Relaxed structures: Mo(110) on LaAlO3(11−20) (rhombohedral perovskite structure)

The metal film is strained to fit the substrate, and the learned potential PET-MAD placed it. DFT then relaxed the substrate's upper half and the film's two nearest planes, with the rest of the film rigid.

The substrate's slab alone (8 Al, 8 La and 24 O atoms), relaxed in r2SCAN+rVV10:
40
Lattice="-0.0136 5.3435 0 -7.5637 0 0 0 0 29.7384" pbc="T T F"
O -3.806 1.671 5.5
O -7.553 3.668 5.5
La -1.898 2.67 6.418
O -1.905 5.341 6.412
La -5.68 2.669 6.457
O -5.687 5.342 6.539
Al -3.764 0.216 6.594
Al -0.032 5.124 6.594
O -0.057 1.429 7.616
O -3.74 3.911 7.615
O -3.719 1.197 8.091
O -0.078 4.144 8.091
O -5.68 2.671 9.063
Al -7.558 2.665 9.187
Al -3.802 2.677 9.187
La -5.687 5.342 9.209
La -1.904 5.342 9.22
O -1.898 2.671 9.292
O -7.461 1.261 10.464
O -3.898 4.082 10.464
O -3.891 1.411 10.614
O -7.468 3.933 10.614
O -1.905 5.343 11.786
Al -3.795 0.005 11.891
La -5.68 2.671 11.869
La -1.899 2.671 11.858
Al -7.565 5.337 11.891
O -5.673 0 12.015
O -0.071 1.473 12.986
O -3.726 3.869 12.986
O -3.733 1.239 13.462
O -0.062 4.102 13.463
Al -0.025 2.452 14.483
O -5.68 2.67 14.538
Al -3.771 2.888 14.483
La -5.687 5.342 14.621
O -1.898 2.671 14.664
La -1.905 5.341 14.659
O -7.547 0.997 15.577
O -3.814 4.343 15.577

The strained film alone (24 Mo atoms), relaxed in r2SCAN+rVV10:
24
Lattice="-0.0136 5.3435 0 -7.5637 0 0 0 0 29.7384" pbc="T T F"
Mo -3.66 0.104 17.567
Mo -1.141 0.995 17.567
Mo -6.185 1.885 17.567
Mo -3.666 2.776 17.567
Mo -1.147 3.667 17.567
Mo -6.192 4.557 17.567
Mo -7.441 0.104 19.757
Mo -4.922 0.994 19.757
Mo -2.403 1.885 19.757
Mo -7.447 2.776 19.757
Mo -4.928 3.666 19.757
Mo -2.409 4.557 19.757
Mo -3.66 0.101 22.037
Mo -1.141 0.991 22.037
Mo -6.185 1.882 22.037
Mo -3.666 2.773 22.037
Mo -1.147 3.663 22.037
Mo -6.192 4.554 22.037
Mo -7.441 0.101 24.259
Mo -4.922 0.991 24.259
Mo -2.403 1.882 24.259
Mo -7.448 2.773 24.259
Mo -4.929 3.663 24.259
Mo -2.41 4.554 24.259
